Relaxed structures from a DFT study of interstitial H in amorphous In-Zn oxide (In:Zn = 1:1)

They can include metastable forms and reference structures, such as a clean host or a free molecule. Learned potentials proposed many of the starting structures, and made any amorphous part.

A periodic cell (HIn36O90Zn36, charge +1), relaxed in r2SCAN:
163
Lattice="12.6765 0 0 0 12.6765 0 0 0 12.6765" pbc="T T T"
O 12.621 1.566 0.008
In 7.728 3.216 0.091
Zn 12.634 10.898 0.149
O 11.692 4.991 0.199
O 11.652 9.136 0.192
Zn 1.781 1.772 0.527
In 1.018 5.255 0.843
Zn 7.12 10.198 0.83
O 0.984 7.418 0.895
O 5.654 6.673 0.967
In 4.337 5.027 1.105
Zn 7.592 6.339 1.449
O 3.547 9.789 1.395
O 8.927 9.703 1.539
O 9.76 0.291 1.557
O 8.332 4.587 1.624
Zn 11.732 0.971 1.663
Zn 2.512 8.184 1.735
O 2.283 0.379 1.802
O 10.982 2.926 1.837
Zn 10.323 4.89 1.784
Zn 12.042 8.04 1.836
O 12.322 11.718 1.85
In 3.985 11.869 1.804
O 4.858 1.186 1.853
O 7.527 2.117 1.909
O 1.759 3.279 1.853
O 6.149 11.265 2.116
O 10.435 6.881 2.153
Zn 6.7 0.483 2.313
In 10.383 11.123 2.447
O 3.428 6.52 2.541
Zn 9.407 2.023 2.579
Zn 3.405 2.418 2.665
Zn 5.287 7.487 2.661
O 4.845 3.912 2.805
O 0.41 5.558 2.794
Zn 1.066 12.462 3.074
Zn 7.063 3.59 3.176
O 7.413 7.164 3.227
O 11.244 9.299 3.243
In 0.07 3.46 3.285
In 9.232 8.344 3.272
O 1.698 8.569 3.54
O 12.5 1.374 3.603
Zn 11.412 6.272 3.898
O 5.01 8.842 3.912
Zn 3.202 9.706 3.929
O 10.934 4.403 4.006
In 1.894 6.388 4.107
In 6.336 10.546 4.099
O 3.908 11.567 4.075
O 6.727 0.056 4.308
O 8.603 2.606 4.284
Zn 0.182 9.587 4.331
O 10.243 12.059 4.334
Zn 4.668 4.937 4.42
O 3.304 1.898 4.514
O 8.289 9.822 4.532
O 0.817 11.438 4.674
O 6.557 4.646 4.783
In 4.875 0.735 4.938
O 1.254 4.224 4.971
O 9.819 7.126 4.973
In 7.92 6.215 5.114
O 0.085 6.817 5.206
In 11.873 0.359 5.35
O 3.739 6.271 5.426
In 8.072 1.109 5.622
In 10.047 3.562 5.625
In 9.543 10.891 5.894
In 4.746 8.228 5.966
O 2.965 9.443 5.994
In 2.104 2.732 6.06
O 5.981 10.081 6.123
In 2.454 11.574 6.063
O 12.53 9.193 6.226
O 1.107 0.903 6.274
O 10.178 1.581 6.298
O 6.742 7.419 6.349
Zn 11.124 7.844 6.252
O 6.281 2.035 6.385
Zn 0.279 5.282 6.398
O 8.641 4.793 6.607
Zn 6.776 3.966 6.718
Zn 1.546 8.293 6.772
Zn 7.683 9.071 6.776
O 4.358 12.595 6.84
O 3.842 3.54 6.853
O 11.056 11.914 7.049
O 8.108 12.143 6.954
O 11.432 4.313 7.079
O 9.586 9.207 7.159
O 1.66 6.242 7.441
Zn 12.222 10.491 7.543
In 3.668 5.501 7.617
In 6.077 11.409 7.665
O 1.316 11.389 7.834
In 4.745 1.944 7.884
Zn 9.95 5.543 7.979
O 4.453 7.535 7.979
O 1.266 2.994 8.146
O 5.873 5.026 8.09
O 11.387 7.032 8.058
In 9.831 0.581 8.243
In 1.031 0.766 8.376
In 6.503 7.097 8.475
O 6.778 9.463 8.644
O 8.429 2.061 8.733
O 8.602 6.863 8.807
O 1.694 8.632 8.754
In 12.031 3.417 8.889
Zn 0.521 7.036 8.863
O 3.057 1.333 8.982
In 10.145 8.374 9.133
O 11.714 1.305 9.179
Zn 3.593 8.634 9.29
O 11.781 9.902 9.377
O 6.087 12.191 9.558
O 5.493 2.414 9.747
O 10.459 4.592 9.722
O 3.527 4.911 9.749
In 1.266 10.407 9.782
Zn 7.089 1.205 9.871
O 3.494 10.558 9.955
O 9.106 12.297 9.996
Zn 9.192 3.153 10.069
In 2.325 3.228 10.151
In 5.68 4.433 10.251
Zn 10.501 10.969 10.314
O 1.251 12.497 10.334
In 7.252 10.539 10.418
O 6.308 6.477 10.477
In 3.424 12.647 10.487
O 0.357 3.706 10.722
O 0.745 6.69 10.746
O 9.13 9.542 10.673
In 8.507 6.198 10.825
O 7.806 4.261 10.921
Zn 12.326 0.679 11.024
Zn 11.737 5.617 11.016
Zn 2.721 6.33 10.983
O 10.434 7.137 10.971
O 3.801 7.935 11.166
O 3.052 1.921 11.699
O 11.222 11.935 11.806
O 7.025 1.353 11.878
O 9.689 2.405 11.868
Zn 5.768 7.62 11.921
Zn 0.489 8.245 11.869
O 1.416 9.992 11.853
O 6.038 9.555 11.975
In 3.809 9.928 11.994
In 9.384 0.335 12.117
H 7.113 12.411 12.235
O 7.74 11.639 12.278
O 4.334 12.116 12.286
O 5.529 3.783 12.446
In 5.018 1.689 12.467
Zn 11.469 3.109 12.468
O 2.754 5.075 12.455
In 9.738 8.55 12.496
O 8.091 7.315 12.552

A periodic cell (In36O90Zn36), relaxed in r2SCAN:
162
Lattice="12.6765 0 0 0 12.6765 0 0 0 12.6765" pbc="T T T"
O 12.634 1.498 0.079
O 11.876 4.946 0.083
Zn 12.52 10.935 0.1
O 11.545 9.181 0.17
Zn 1.804 1.755 0.498
O 8.67 5.025 0.595
Zn 7.063 10.263 0.812
In 1.11 5.282 0.869
O 0.919 7.453 0.893
O 5.676 6.6 1.006
In 4.375 4.947 1.168
Zn 10.435 5.014 1.44
Zn 7.651 6.448 1.388
O 3.483 9.824 1.448
O 9.63 0.37 1.635
Zn 11.611 0.997 1.657
Zn 2.463 8.187 1.74
O 8.894 9.684 1.733
O 10.954 3.053 1.796
O 1.788 3.263 1.841
Zn 11.945 8.077 1.792
O 12.234 11.733 1.83
In 4.037 11.884 1.825
O 2.352 0.445 1.886
O 4.955 1.189 1.868
O 7.528 2.411 1.929
O 6.189 11.325 2.129
O 10.474 6.822 2.22
Zn 6.827 0.587 2.285
O 3.375 6.504 2.489
In 10.308 11.136 2.48
Zn 9.408 2.217 2.613
Zn 3.369 2.319 2.676
Zn 5.256 7.366 2.713
O 0.422 5.528 2.788
O 4.776 3.87 2.956
Zn 1.01 12.448 3.004
O 7.463 7.008 3.236
In 0.089 3.44 3.262
In 9.251 8.288 3.334
O 11.243 9.297 3.269
Zn 6.773 3.432 3.411
O 12.449 1.355 3.561
O 1.723 8.544 3.575
Zn 11.398 6.166 3.895
O 5.062 8.792 3.907
Zn 3.253 9.665 3.907
In 1.905 6.366 4.114
In 6.374 10.525 4.084
O 3.959 11.532 4.075
O 11.057 4.292 4.171
O 6.782 0.08 4.265
O 8.555 2.64 4.339
Zn 0.19 9.554 4.327
O 10.199 12.042 4.373
O 3.345 1.859 4.552
O 8.272 9.745 4.618
O 0.823 11.426 4.635
Zn 4.54 4.628 4.782
In 4.91 0.667 4.94
O 6.495 4.598 4.944
O 1.325 4.219 4.952
O 9.813 7.045 5.01
In 7.899 6.156 5.171
O 0.067 6.774 5.201
In 11.874 0.326 5.329
O 3.726 6.282 5.451
In 8.109 1.065 5.623
In 10.055 3.537 5.721
In 9.554 10.844 5.934
In 4.766 8.205 5.985
O 2.987 9.43 5.99
In 2.455 11.548 6.038
In 2.109 2.71 6.06
O 5.967 10.079 6.111
O 12.547 9.161 6.229
O 1.09 0.894 6.256
O 10.195 1.539 6.28
Zn 11.149 7.787 6.251
O 6.307 2 6.392
Zn 0.28 5.239 6.38
O 6.75 7.39 6.406
O 3.913 3.602 6.707
O 8.659 4.775 6.686
Zn 1.572 8.284 6.779
Zn 7.673 9.058 6.787
O 4.357 12.576 6.838
Zn 6.854 3.915 6.862
O 11.069 11.887 7.049
O 8.098 12.107 6.954
O 11.456 4.297 7.15
O 9.593 9.14 7.154
O 1.653 6.23 7.446
Zn 12.232 10.458 7.547
In 3.663 5.525 7.647
In 6.067 11.382 7.685
O 1.33 11.384 7.815
In 4.769 1.955 7.853
O 4.472 7.534 8.021
O 1.334 3.006 8.105
O 5.856 5.019 8.129
Zn 9.943 5.512 8.085
O 11.397 7.003 8.087
In 9.85 0.596 8.228
In 1.044 0.755 8.364
O 8.439 2.106 8.648
In 6.529 7.085 8.559
O 6.736 9.487 8.665
O 1.698 8.637 8.761
O 3.09 1.334 8.946
In 12.112 3.409 8.925
O 8.591 6.778 8.941
Zn 0.54 7.034 8.867
O 11.732 1.293 9.134
In 10.137 8.308 9.135
Zn 3.594 8.633 9.323
O 11.793 9.938 9.388
O 6.006 12.223 9.568
O 5.514 2.386 9.737
O 3.513 4.89 9.748
Zn 7.151 1.181 9.849
O 10.566 4.579 9.787
In 1.249 10.427 9.788
O 9.005 12.367 9.933
Zn 9.24 3.154 10.02
O 3.463 10.553 9.971
In 2.406 3.152 10.158
Zn 10.443 11.042 10.229
In 5.676 4.422 10.261
O 1.284 12.531 10.325
O 9.128 9.567 10.411
In 3.502 12.634 10.445
In 7.22 10.59 10.463
O 6.257 6.472 10.566
O 7.778 4.232 10.73
O 0.442 3.397 10.752
O 0.726 6.685 10.754
Zn 12.329 0.705 11.024
Zn 11.642 5.764 11.034
Zn 2.721 6.316 11.005
In 8.453 6.191 11.079
O 10.338 7.206 11.093
O 3.744 7.942 11.205
O 3.134 1.882 11.711
O 11.156 11.99 11.746
O 9.75 2.354 11.797
O 7.149 1.299 11.902
Zn 0.408 8.266 11.867
O 1.354 10.008 11.865
Zn 5.751 7.68 11.985
O 5.897 9.636 11.982
In 3.723 9.94 12.03
In 9.205 0.292 12.146
O 8.212 11.147 12.255
O 4.309 12.121 12.311
Zn 11.545 3.068 12.359
In 9.549 8.942 12.404
In 5.113 1.609 12.46
O 5.562 3.726 12.461
O 2.825 5.058 12.467
O 7.921 7.669 12.54
In 7.789 3.243 12.64

A periodic cell (In36O90Zn36), relaxed in HSE06:
162
Lattice="12.6765 0 0 0 12.6765 0 0 0 12.6765" pbc="T T T"
O 12.63 1.507 0.07
O 11.877 4.942 0.094
Zn 12.511 10.921 0.091
O 11.545 9.158 0.159
Zn 1.796 1.764 0.51
O 8.649 4.977 0.671
Zn 7.079 10.29 0.801
In 1.101 5.28 0.886
O 0.928 7.446 0.906
O 5.672 6.609 1.012
In 4.384 4.96 1.164
Zn 7.645 6.436 1.392
O 3.482 9.832 1.413
Zn 10.428 5.011 1.457
O 9.657 0.354 1.625
Zn 11.625 0.981 1.656
O 8.925 9.679 1.698
O 4.943 1.183 1.826
O 10.962 3.047 1.825
Zn 11.945 8.069 1.79
Zn 2.47 8.191 1.752
O 12.249 11.718 1.828
In 4.035 11.88 1.808
O 2.36 0.441 1.886
O 7.525 2.389 1.932
O 1.782 3.26 1.853
O 6.186 11.315 2.14
O 10.48 6.819 2.237
Zn 6.792 0.588 2.295
O 3.39 6.511 2.513
In 10.328 11.126 2.468
Zn 9.402 2.19 2.609
Zn 3.38 2.319 2.678
Zn 5.258 7.369 2.727
O 0.436 5.519 2.802
O 4.788 3.883 2.933
Zn 1.016 12.447 3.008
O 7.48 7.022 3.241
In 0.091 3.436 3.275
In 9.259 8.298 3.328
O 11.249 9.293 3.261
Zn 6.787 3.436 3.408
O 12.459 1.353 3.571
O 1.738 8.548 3.586
Zn 11.398 6.161 3.915
O 5.068 8.798 3.924
Zn 3.261 9.674 3.933
In 1.906 6.374 4.111
In 6.377 10.528 4.088
O 3.961 11.537 4.057
O 11.076 4.285 4.197
O 6.757 0.094 4.279
O 8.553 2.637 4.345
Zn 0.192 9.56 4.326
O 10.252 12.008 4.359
O 3.381 1.885 4.561
O 8.281 9.772 4.586
O 0.851 11.423 4.642
Zn 4.551 4.655 4.751
O 6.502 4.622 4.931
In 4.885 0.635 4.951
O 1.332 4.2 4.957
O 9.808 7.066 5.01
In 7.904 6.175 5.171
O 0.086 6.773 5.204
In 11.88 0.323 5.325
O 3.721 6.284 5.455
In 8.073 1.094 5.64
In 10.056 3.532 5.726
In 9.541 10.868 5.918
In 4.773 8.209 5.991
O 2.999 9.437 6.006
In 2.118 2.7 6.058
O 5.977 10.086 6.111
In 2.439 11.534 6.068
O 12.549 9.166 6.227
O 1.098 0.888 6.255
O 10.179 1.537 6.266
Zn 11.151 7.797 6.253
O 6.293 2.01 6.417
Zn 0.292 5.229 6.373
O 6.752 7.397 6.406
O 3.895 3.59 6.75
O 8.664 4.781 6.665
Zn 6.842 3.935 6.848
Zn 1.57 8.284 6.775
Zn 7.676 9.06 6.809
O 4.347 12.563 6.841
O 8.092 12.116 6.923
O 11.062 11.901 7.034
O 11.461 4.292 7.152
O 9.592 9.178 7.154
O 1.655 6.22 7.462
Zn 12.206 10.461 7.544
In 3.659 5.52 7.65
In 6.085 11.381 7.676
O 1.31 11.389 7.824
In 4.753 1.944 7.862
O 4.468 7.533 8.011
O 1.333 2.979 8.095
O 5.849 5.031 8.129
Zn 9.948 5.511 8.084
O 11.379 7.019 8.09
In 9.862 0.611 8.219
In 1.035 0.757 8.356
In 6.515 7.081 8.55
O 8.463 2.109 8.662
O 6.741 9.478 8.665
O 1.691 8.643 8.753
In 12.122 3.411 8.918
O 8.579 6.792 8.926
Zn 0.531 7.043 8.864
O 3.085 1.314 8.962
O 11.738 1.307 9.119
In 10.118 8.317 9.129
Zn 3.581 8.636 9.317
O 11.784 9.93 9.383
O 6.078 12.203 9.538
O 5.517 2.397 9.718
Zn 7.156 1.183 9.84
O 10.575 4.565 9.776
O 3.515 4.874 9.754
In 1.233 10.418 9.78
O 9.059 12.377 9.917
Zn 9.241 3.157 10.046
O 3.444 10.569 9.978
In 2.406 3.142 10.134
Zn 10.445 11.033 10.246
In 5.682 4.418 10.252
O 1.246 12.524 10.313
O 9.129 9.556 10.441
O 6.251 6.468 10.549
In 7.221 10.581 10.458
In 3.404 12.637 10.492
O 0.463 3.41 10.724
O 0.72 6.683 10.748
O 7.78 4.248 10.753
Zn 12.305 0.718 11.017
Zn 11.644 5.747 11.036
In 8.436 6.2 11.042
Zn 2.715 6.304 11.012
O 10.321 7.181 11.074
O 3.741 7.943 11.192
O 3.126 1.887 11.707
O 9.737 2.348 11.818
O 1.346 10.006 11.842
O 11.156 11.994 11.755
O 7.136 1.326 11.891
Zn 0.431 8.257 11.877
Zn 5.751 7.671 11.98
O 5.909 9.626 11.974
In 3.744 9.935 12.011
In 9.209 0.296 12.138
O 8.168 11.203 12.226
O 4.296 12.121 12.296
In 5.109 1.615 12.436
Zn 11.516 3.065 12.412
In 9.566 8.882 12.402
O 5.549 3.73 12.45
O 2.82 5.091 12.507
O 7.934 7.632 12.53
In 7.769 3.242 12.652

A periodic cell (HIn36O90Zn36, charge +1), relaxed in r2SCAN:
163
Lattice="12.6765 0 0 0 12.6765 0 0 0 12.6765" pbc="T T T"
O 12.59 1.537 0.019
O 11.379 8.891 0.006
In 7.779 3.227 0.13
Zn 12.391 10.696 0.198
O 11.733 4.991 0.258
Zn 6.291 10.933 0.332
Zn 1.779 1.655 0.534
O 0.972 7.305 0.778
In 1.103 5.104 0.866
O 5.736 6.737 0.954
In 4.44 5.083 1.087
Zn 11.809 7.459 1.293
O 3.48 9.755 1.414
Zn 7.7 6.454 1.491
O 2.036 0.071 1.613
O 9.711 0.328 1.578
Zn 11.695 0.869 1.615
O 8.326 4.633 1.671
Zn 2.385 8.169 1.746
O 4.703 1.242 1.848
O 10.973 2.896 1.885
O 1.761 3.164 1.866
O 12.138 11.537 1.909
In 3.848 11.889 1.887
O 7.479 2.16 1.958
Zn 10.294 4.795 1.979
O 9.005 9.768 1.954
O 5.983 11.377 2.13
Zn 6.563 0.584 2.359
O 10.441 6.826 2.369
O 3.423 6.556 2.499
Zn 9.389 1.98 2.634
Zn 3.466 2.586 2.707
Zn 5.301 7.516 2.653
In 10.223 11.266 2.706
O 4.902 4.01 2.818
O 0.469 5.491 2.793
Zn 0.95 12.308 3.055
Zn 7.113 3.647 3.22
In 0.091 3.387 3.318
O 7.425 7.142 3.306
In 9.25 8.354 3.477
O 1.623 8.574 3.542
O 12.465 1.288 3.573
O 4.98 8.856 3.903
Zn 3.161 9.673 3.946
O 10.97 4.367 4.032
Zn 11.478 6.235 3.983
In 1.925 6.374 4.103
O 10.865 9.727 4.136
In 6.307 10.542 4.071
O 3.768 11.595 4.12
O 6.689 0.038 4.295
O 8.632 2.62 4.326
Zn 0.13 9.532 4.406
O 3.364 1.955 4.513
Zn 4.729 4.973 4.47
O 9.895 12.421 4.454
O 8.14 9.768 4.729
O 0.717 11.425 4.727
O 6.579 4.601 4.868
In 4.906 0.783 5.017
O 1.281 4.165 4.985
O 9.833 7.026 5.069
In 7.912 6.184 5.197
O 0.152 6.773 5.232
In 11.862 0.425 5.401
O 3.757 6.283 5.435
In 8.226 0.953 5.51
In 10.06 3.571 5.674
In 9.72 10.761 5.797
In 4.75 8.257 5.998
O 2.95 9.42 5.996
In 2.448 11.58 6.027
In 2.167 2.713 6.102
O 5.837 10.145 6.098
O 1.146 0.894 6.286
Zn 11.157 7.828 6.267
O 12.621 9.101 6.329
O 10.265 1.634 6.404
O 6.366 1.946 6.437
Zn 0.343 5.24 6.429
O 6.737 7.436 6.377
O 8.663 4.766 6.686
Zn 7.674 9.14 6.688
Zn 6.846 3.867 6.786
Zn 1.62 8.244 6.838
O 3.909 3.508 6.91
O 4.344 12.627 6.868
O 11.085 11.886 7.009
O 8.168 12.087 6.959
O 11.493 4.283 7.094
O 9.62 9.145 7.139
O 1.733 6.201 7.464
Zn 12.279 10.498 7.513
In 6.123 11.465 7.611
In 3.745 5.478 7.652
O 1.368 11.375 7.839
In 4.826 1.916 7.954
Zn 9.992 5.487 8.047
O 4.484 7.523 8.023
O 5.947 5.021 8.13
O 11.424 6.964 8.054
In 9.792 0.53 8.234
O 1.315 2.932 8.172
In 1.091 0.726 8.409
In 6.567 7.125 8.492
O 6.818 9.485 8.554
O 8.45 2.042 8.816
Zn 0.538 6.975 8.847
O 1.689 8.597 8.832
In 12.054 3.291 8.87
O 8.651 6.818 8.885
O 3.123 1.306 9.037
In 10.197 8.357 9.039
O 11.724 1.195 9.195
Zn 3.585 8.591 9.332
O 11.789 9.932 9.355
O 6.015 12.208 9.541
O 10.547 4.492 9.729
O 5.546 2.413 9.841
O 3.595 4.843 9.771
In 1.23 10.417 9.789
Zn 7.118 1.159 9.929
O 3.418 10.52 10.019
O 8.997 12.215 9.964
Zn 9.209 3.154 10.133
In 2.393 3.15 10.176
In 5.773 4.452 10.275
In 7.321 10.558 10.298
Zn 10.471 10.962 10.271
O 1.288 12.487 10.378
O 6.336 6.535 10.521
O 9.158 9.416 10.518
In 3.532 12.59 10.509
O 0.42 3.64 10.715
O 0.794 6.571 10.707
In 8.52 6.335 10.935
O 10.614 6.99 10.865
O 7.894 4.353 10.999
Zn 11.899 5.367 10.994
Zn 2.737 6.204 10.976
Zn 12.293 0.574 11.069
O 3.699 7.866 11.216
H 10.836 7.63 11.574
O 3.101 1.826 11.74
Zn 0.59 8.164 11.745
O 5.841 9.595 11.706
O 11.101 11.873 11.839
O 9.668 2.347 11.919
Zn 5.668 7.679 11.911
O 1.274 9.946 11.883
O 7.116 1.269 11.956
In 3.61 9.856 12.024
In 9.156 0.259 12.172
O 8.063 11.117 12.295
O 4.488 12.045 12.355
In 5.083 1.687 12.473
O 5.605 3.775 12.464
O 2.832 4.967 12.471
Zn 11.395 3.072 12.572
O 8.29 7.456 12.643
In 9.252 9.298 12.65

A periodic cell (HIn36O90Zn36, charge +1), relaxed in HSE06:
163
Lattice="12.6765 0 0 0 12.6765 0 0 0 12.6765" pbc="T T T"
O 12.577 1.551 0.017
In 7.763 3.219 0.133
Zn 12.376 10.69 0.191
O 11.766 4.978 0.255
Zn 6.287 10.955 0.316
Zn 1.765 1.671 0.544
O 0.954 7.308 0.792
In 1.109 5.113 0.894
O 5.732 6.748 0.952
In 4.454 5.095 1.082
Zn 11.78 7.448 1.273
O 3.472 9.769 1.384
Zn 7.695 6.459 1.493
O 2.046 0.085 1.622
O 9.712 0.312 1.571
Zn 11.689 0.86 1.608
O 8.313 4.631 1.664
Zn 2.368 8.188 1.748
O 4.695 1.244 1.819
O 10.963 2.9 1.911
O 1.757 3.167 1.881
O 9.041 9.755 1.949
O 12.137 11.533 1.909
In 3.845 11.89 1.876
O 7.48 2.159 1.96
Zn 10.272 4.787 2.029
O 5.972 11.374 2.128
Zn 6.535 0.596 2.364
O 10.448 6.813 2.389
O 3.424 6.578 2.504
Zn 9.381 1.957 2.636
Zn 5.276 7.537 2.642
Zn 3.475 2.586 2.716
In 10.231 11.261 2.706
O 4.891 4.028 2.803
O 0.492 5.482 2.817
Zn 0.944 12.319 3.056
Zn 7.129 3.653 3.218
In 0.096 3.384 3.332
O 7.45 7.147 3.31
In 9.259 8.355 3.483
O 12.457 1.292 3.582
O 1.634 8.591 3.55
O 4.994 8.871 3.909
Zn 11.489 6.228 4.004
Zn 3.174 9.685 3.966
O 10.979 4.359 4.054
In 1.934 6.402 4.097
O 10.861 9.73 4.137
In 6.322 10.544 4.068
O 3.745 11.615 4.119
O 6.675 0.04 4.296
O 8.635 2.611 4.337
Zn 0.13 9.546 4.414
O 9.898 12.415 4.445
O 3.411 1.979 4.533
Zn 4.737 4.98 4.463
O 8.146 9.777 4.721
O 0.723 11.431 4.73
O 6.587 4.617 4.859
In 4.9 0.756 5.037
O 1.271 4.124 4.998
O 9.833 7.035 5.073
In 7.918 6.193 5.199
O 0.18 6.771 5.235
In 11.864 0.422 5.399
O 3.755 6.29 5.427
In 8.222 0.95 5.503
In 10.064 3.563 5.685
In 9.719 10.768 5.787
In 4.763 8.263 6
O 2.967 9.428 6.006
In 2.435 11.576 6.037
In 2.179 2.696 6.102
O 5.847 10.152 6.091
O 1.16 0.879 6.281
Zn 11.155 7.838 6.277
O 12.624 9.102 6.329
O 10.27 1.628 6.394
O 6.357 1.939 6.449
Zn 0.362 5.228 6.421
O 6.742 7.436 6.376
O 8.67 4.767 6.67
Zn 7.683 9.136 6.687
Zn 6.843 3.869 6.774
Zn 1.624 8.247 6.831
O 8.176 12.092 6.937
O 4.347 12.616 6.878
O 3.888 3.498 6.955
O 11.083 11.889 6.994
O 11.498 4.282 7.097
O 9.628 9.164 7.141
O 1.743 6.191 7.477
Zn 12.266 10.495 7.515
In 6.144 11.459 7.601
In 3.746 5.477 7.659
O 1.358 11.377 7.843
In 4.816 1.899 7.959
O 4.49 7.522 8.012
O 5.941 5.026 8.126
Zn 10.001 5.48 8.054
O 11.416 6.975 8.061
In 9.796 0.533 8.227
O 1.313 2.898 8.154
In 1.084 0.72 8.399
In 6.566 7.118 8.486
O 6.829 9.469 8.55
O 8.477 2.035 8.834
Zn 0.54 6.984 8.842
O 1.691 8.607 8.82
In 12.066 3.288 8.858
O 8.646 6.816 8.889
In 10.183 8.354 9.037
O 3.12 1.286 9.052
O 11.728 1.202 9.177
Zn 3.58 8.594 9.323
O 11.787 9.92 9.353
O 6.093 12.181 9.512
O 10.565 4.472 9.727
O 5.556 2.416 9.819
O 3.6 4.832 9.779
In 1.221 10.408 9.784
Zn 7.125 1.155 9.925
O 3.398 10.542 10.033
O 9.03 12.215 9.958
In 2.399 3.142 10.135
Zn 9.217 3.156 10.154
In 5.779 4.445 10.263
In 7.333 10.55 10.284
Zn 10.478 10.95 10.284
O 1.254 12.481 10.369
O 6.337 6.524 10.508
O 9.158 9.411 10.517
In 3.43 12.6 10.564
O 0.453 3.646 10.668
O 0.794 6.58 10.701
In 8.511 6.332 10.931
O 10.598 6.975 10.864
O 7.893 4.357 11.013
Zn 11.917 5.356 10.994
Zn 2.73 6.196 10.984
Zn 12.273 0.595 11.063
O 3.7 7.869 11.201
H 10.815 7.622 11.563
O 3.092 1.841 11.735
O 5.843 9.6 11.7
Zn 0.579 8.159 11.756
O 11.1 11.883 11.841
O 9.647 2.337 11.942
Zn 5.67 7.678 11.895
O 1.262 9.942 11.867
O 7.101 1.268 11.961
In 3.621 9.85 12.007
In 9.154 0.25 12.168
O 8.067 11.112 12.283
O 4.469 12.055 12.344
In 5.073 1.695 12.456
O 5.598 3.773 12.453
O 2.833 5.006 12.512
Zn 11.365 3.074 12.615
O 8.289 7.451 12.633
In 9.237 9.289 12.646
O 11.355 8.883 12.673

A periodic cell (HIn36O90Zn36, charge +1), relaxed in r2SCAN:
163
Lattice="12.6765 0 0 0 12.6765 0 0 0 12.6765" pbc="T T T"
O 12.59 1.583 0.134
O 11.86 4.924 0.067
Zn 12.535 10.928 0.104
O 11.539 9.182 0.171
Zn 1.801 1.732 0.523
O 8.567 5.097 0.495
Zn 7.061 10.278 0.795
In 1.087 5.284 0.868
O 0.903 7.443 0.921
O 5.636 6.675 0.965
In 4.383 4.988 1.082
Zn 10.333 5.133 1.25
Zn 7.6 6.524 1.362
O 3.52 9.79 1.438
O 9.682 0.35 1.604
Zn 11.622 0.992 1.679
Zn 2.45 8.198 1.738
O 8.893 9.671 1.748
O 2.286 0.35 1.82
O 4.888 1.201 1.783
Zn 11.941 8.107 1.801
O 12.224 11.716 1.832
In 4.005 11.876 1.804
O 7.435 2.39 1.898
O 1.906 3.246 1.85
O 10.577 3.2 1.926
O 6.163 11.331 2.114
O 10.513 6.8 2.222
Zn 6.705 0.594 2.27
O 3.394 6.509 2.524
In 10.314 11.102 2.478
Zn 9.219 1.96 2.623
Zn 5.209 7.484 2.629
Zn 3.502 2.365 2.661
O 0.501 5.451 2.818
H 10.795 3.547 2.863
O 4.848 3.939 2.854
Zn 1.01 12.389 3.003
O 7.481 7.011 3.224
In 9.271 8.258 3.338
O 11.247 9.281 3.292
In 0.468 3.399 3.435
Zn 6.794 3.443 3.402
O 12.466 1.394 3.508
O 1.732 8.573 3.58
Zn 11.42 6.05 3.846
O 5.078 8.833 3.899
Zn 3.267 9.696 3.92
O 11.236 4.113 4.146
In 1.903 6.436 4.143
In 6.423 10.539 4.066
O 3.903 11.577 4.08
O 6.769 0.096 4.257
O 8.536 2.631 4.334
Zn 0.189 9.556 4.349
O 10.215 12.066 4.343
Zn 4.616 4.987 4.449
O 3.386 1.915 4.536
O 8.307 9.74 4.61
O 0.786 11.438 4.656
O 6.473 4.623 4.911
In 4.905 0.676 4.981
O 9.849 6.958 4.981
O 1.496 4.261 5.069
In 7.907 6.151 5.163
O 0.036 6.715 5.172
In 11.89 0.348 5.309
O 3.747 6.331 5.454
In 8.094 1.072 5.653
In 10.066 3.527 5.692
In 9.591 10.849 5.91
In 4.799 8.245 5.99
O 3.011 9.453 5.995
In 2.45 11.564 6.042
O 6.005 10.093 6.085
O 1.117 0.918 6.242
In 2.237 2.697 6.158
Zn 11.178 7.742 6.226
O 12.59 9.115 6.237
O 10.206 1.536 6.264
O 6.302 1.973 6.426
Zn 0.319 5.247 6.425
O 6.769 7.398 6.387
O 8.646 4.734 6.648
Zn 6.776 3.914 6.815
Zn 1.63 8.307 6.818
Zn 7.719 9.052 6.764
O 8.134 12.091 6.944
O 4.364 12.556 6.862
O 3.943 3.501 6.976
O 11.101 11.889 7.028
O 11.452 4.307 7.112
O 9.643 9.124 7.111
O 1.695 6.25 7.441
Zn 12.236 10.436 7.524
In 3.707 5.506 7.64
In 6.095 11.359 7.676
O 1.323 11.38 7.815
In 4.818 1.841 7.965
O 4.485 7.543 8.008
O 1.305 2.995 8.13
O 5.882 5.04 8.127
Zn 9.926 5.501 8.057
O 11.415 6.978 8.082
In 9.86 0.576 8.213
In 1.008 0.738 8.36
In 6.546 7.103 8.545
O 8.447 2.081 8.635
O 6.764 9.465 8.641
O 1.714 8.626 8.782
In 12.079 3.396 8.888
O 8.607 6.773 8.916
Zn 0.553 7.029 8.864
O 3.052 1.297 8.969
O 11.716 1.288 9.141
In 10.153 8.296 9.114
Zn 3.616 8.645 9.314
O 11.801 9.925 9.372
O 6.078 12.214 9.536
O 10.565 4.573 9.771
O 3.515 4.896 9.759
In 1.234 10.406 9.79
Zn 7.197 1.158 9.861
O 5.505 2.334 9.858
O 9.035 12.367 9.94
Zn 9.228 3.153 9.994
O 3.445 10.564 9.967
In 2.392 3.158 10.125
In 5.679 4.422 10.238
Zn 10.475 11.04 10.226
O 1.216 12.51 10.341
O 9.15 9.571 10.371
In 7.251 10.587 10.443
O 6.266 6.477 10.549
In 3.378 12.63 10.503
O 0.412 3.391 10.728
O 7.772 4.22 10.694
O 0.721 6.686 10.759
Zn 11.638 5.781 11
Zn 2.723 6.329 10.981
Zn 12.316 0.722 11.063
In 8.432 6.198 11.065
O 10.325 7.202 11.096
O 3.756 7.946 11.189
O 3.083 1.894 11.71
O 9.766 2.376 11.799
O 11.169 11.991 11.757
O 7.182 1.279 11.915
Zn 5.759 7.721 11.928
Zn 0.404 8.259 11.879
O 5.904 9.674 11.949
O 1.359 9.995 11.874
In 3.732 9.938 12.015
In 9.22 0.29 12.124
Zn 11.587 3.105 12.152
O 8.265 11.113 12.254
O 4.302 12.122 12.296
In 5.109 1.624 12.356
O 5.56 3.743 12.423
In 9.54 8.981 12.384
O 2.787 5.081 12.456
O 7.904 7.722 12.51
In 7.78 3.246 12.62
